Relaxed surfaces of SnRh3B (Pm-3m)

Miller indices refer to the conventional cell with roughly a = 4.2 Å. A slab's termination, or an adsorbate's site, needn't be the most stable one. Unless it was free, the lattice is the bulk crystal's, which may come from another functional.

A (100) slab (4 B, 12 Rh and 4 Sn atoms), relaxed in r2SCAN with the first 10 atoms held:
20
Lattice="4.1122 0 0 0 4.1122 0 0 0 28.7325" pbc="T T F"
Sn 0 0 11.282
Rh 2.056 2.056 11.282
Rh 2.056 0 13.338
Rh 0 2.056 13.338
B 2.056 2.056 13.338
Sn 0 0 15.394
Rh 2.056 2.056 15.394
Rh 2.056 0 17.45
Rh 0 2.056 17.45
B 2.056 2.056 17.45
Rh 2.056 2.056 7.187
Sn 0 0 7.316
B 2.056 2.056 9.127
Rh 2.056 0 9.286
Rh 0 2.056 9.286
Rh 2.056 2.056 19.463
Sn 0 0 19.56
Rh 2.056 0 21.362
Rh 0 2.056 21.362
B 2.056 2.056 21.751

A (100) slab (8 B, 24 Rh and 8 Sn atoms), relaxed in r2SCAN with the first 16 atoms held:
40
Lattice="4.1122 0 0 0 8.2243 0 0 0 30.7886" pbc="T T F"
Rh 2.056 0 13.338
Rh 0 2.056 13.338
B 2.056 2.056 13.338
Rh 2.056 4.112 13.338
Rh 0 6.168 13.338
B 2.056 6.168 13.338
Sn 0 0 15.394
Rh 2.056 2.056 15.394
Sn 0 4.112 15.394
Rh 2.056 6.168 15.394
Rh 2.056 0 17.45
Rh 0 2.056 17.45
B 2.056 2.056 17.45
Rh 2.056 4.112 17.45
Rh 0 6.168 17.45
B 2.056 6.168 17.45
Rh 2.056 6.715 7.156
Sn 0 0.082 7.471
B 2.056 2.131 8.952
B 2.056 6.067 8.98
Rh 0 1.99 9.34
Rh 2.056 0.061 9.379
Rh 0 6.267 9.386
Rh 2.056 4.086 9.482
Sn 0 4.12 11.244
Sn 0 0.01 11.314
Rh 2.056 1.995 11.319
Rh 2.056 6.207 11.32
Sn 0 0.008 19.545
Rh 2.056 2.095 19.469
Sn 0 4.122 19.475
Rh 2.056 6.108 19.47
Rh 2.056 8.199 21.307
Rh 0 2.154 21.402
Rh 2.056 4.174 21.41
Rh 0 6.102 21.449
B 2.056 1.955 21.809
B 2.056 6.243 21.836
Sn 0 4.194 23.318
Rh 2.056 2.603 23.632

A (110) slab (10 B, 30 Rh and 10 Sn atoms), relaxed in r2SCAN with the first 26 atoms held:
50
Lattice="5.8155 0 0 0 8.2243 0 0 0 28.8787" pbc="T T F"
Rh 0 0 11.532
Sn 2.908 0 11.532
B 0 2.056 11.532
Rh 0 4.112 11.532
Sn 2.908 4.112 11.532
B 0 6.168 11.532
Rh 1.454 2.056 12.985
Rh 4.362 2.056 12.985
Rh 1.454 6.168 12.985
Rh 4.362 6.168 12.985
Sn 0 0 14.439
Rh 2.908 0 14.439
B 2.908 2.056 14.439
Sn 0 4.112 14.439
Rh 2.908 4.112 14.439
B 2.908 6.168 14.439
Rh 1.454 2.056 15.893
Rh 4.362 2.056 15.893
Rh 1.454 6.168 15.893
Rh 4.362 6.168 15.893
Rh 0 0 17.347
Sn 2.908 0 17.347
B 0 2.056 17.347
Rh 0 4.112 17.347
Sn 2.908 4.112 17.347
B 0 6.168 17.347
Rh 1.215 2.056 7.591
Rh 4.6 6.168 7.591
B 2.952 2.056 8.438
B 2.864 6.168 8.438
Sn 0 0 8.632
Sn 0 4.112 8.632
Rh 2.908 0 8.87
Rh 2.908 4.112 8.87
Rh 4.593 2.056 9.812
Rh 1.223 6.168 9.812
Rh 1.624 2.056 10.242
Rh 4.192 6.168 10.242
Rh 1.624 2.056 18.636
Rh 4.192 6.168 18.636
Rh 4.593 2.056 19.067
Rh 1.223 6.168 19.067
Rh 2.908 0 20.009
Rh 2.908 4.112 20.009
Sn 0 0 20.246
Sn 0 4.112 20.246
B 2.952 2.056 20.441
B 2.864 6.168 20.441
Rh 1.215 2.056 21.288
Rh 4.6 6.168 21.288

A (210) slab (6 B, 18 Rh and 6 Sn atoms), relaxed in r2SCAN with the first 10 atoms held:
30
Lattice="4.1122 0 0 0 9.1951 0 0 0 24.4546" pbc="T T F"
Rh 2.056 2.759 10.848
Sn 0 7.356 10.848
Rh 0 0.92 11.768
B 2.056 0.92 11.768
Rh 2.056 5.517 11.768
Sn 0 3.678 12.687
Rh 2.056 8.276 12.687
Rh 2.056 1.839 13.607
Rh 0 6.437 13.607
B 2.056 6.437 13.607
Sn 0 5.615 7.444
Rh 2.056 1.069 7.582
B 2.056 8.324 7.838
Rh 2.056 3.872 8.006
Rh 0 8.207 8.243
Sn 0 1.915 8.993
Rh 2.056 6.528 9.078
B 2.056 4.587 9.823
Rh 0 4.615 10.009
Rh 2.056 9.155 9.982
Rh 2.056 4.502 14.382
Sn 0 0.039 14.465
Rh 0 2.778 15.294
Rh 2.056 7.039 15.582
B 2.056 2.755 15.813
Rh 2.056 0.734 16.076
Sn 0 5.557 16.343
Rh 0 8.246 16.955
Rh 2.056 4.196 17.086
B 2.056 8.337 17.268

A (111) slab (12 B, 36 Rh and 12 Sn atoms), relaxed in r2SCAN with the first 22 atoms held:
60
Lattice="5.8155 0 0 0 10.0727 0 0 0 28.5849" pbc="T T F"
B 0 3.358 11.918
B 2.908 8.394 11.918
Rh 0 1.679 13.105
Sn 2.908 1.679 13.105
Rh 1.454 4.197 13.105
Rh 4.362 4.197 13.105
Sn 0 6.715 13.105
Rh 2.908 6.715 13.105
Rh 1.454 9.233 13.105
Rh 4.362 9.233 13.105
B 0 0 14.292
B 2.908 5.036 14.292
Rh 1.454 0.839 15.48
Rh 4.362 0.839 15.48
Sn 0 3.358 15.48
Rh 2.908 3.358 15.48
Rh 1.454 5.876 15.48
Rh 4.362 5.876 15.48
Rh 0 8.394 15.48
Sn 2.908 8.394 15.48
B 2.908 1.679 16.667
B 0 6.715 16.667
B 0 0.02 7.269
Rh 0 8.347 8.245
Rh 2.908 3.395 8.38
Sn 0 3.453 8.368
Sn 2.908 8.269 8.374
Rh 1.396 0.633 8.526
Rh 4.42 0.633 8.526
Rh 1.548 5.775 8.568
Rh 4.267 5.775 8.568
B 2.908 1.723 9.398
B 0 6.647 9.432
Rh 1.446 2.632 10.656
Rh 4.37 2.632 10.656
Rh 1.435 7.682 10.686
Rh 4.38 7.682 10.686
Sn 0 0.012 10.766
Sn 2.908 5.047 10.779
Rh 2.908 0.159 10.899
Rh 0 5.158 10.902
Rh 0 4.877 17.686
Rh 2.908 9.951 17.683
Sn 2.908 5.025 17.819
Sn 0 10.062 17.806
Rh 1.462 2.404 17.929
Rh 4.354 2.404 17.929
Rh 1.473 7.427 17.899
Rh 4.343 7.427 17.899
B 0 3.313 19.187
B 2.908 8.462 19.153
Rh 1.359 9.334 20.017
Rh 4.456 9.334 20.017
Rh 1.512 4.403 20.059
Rh 4.303 4.403 20.059
Rh 0 1.641 20.205
Sn 2.908 1.583 20.217
Sn 0 6.84 20.211
Rh 2.908 6.762 20.34
B 2.908 5.016 21.316
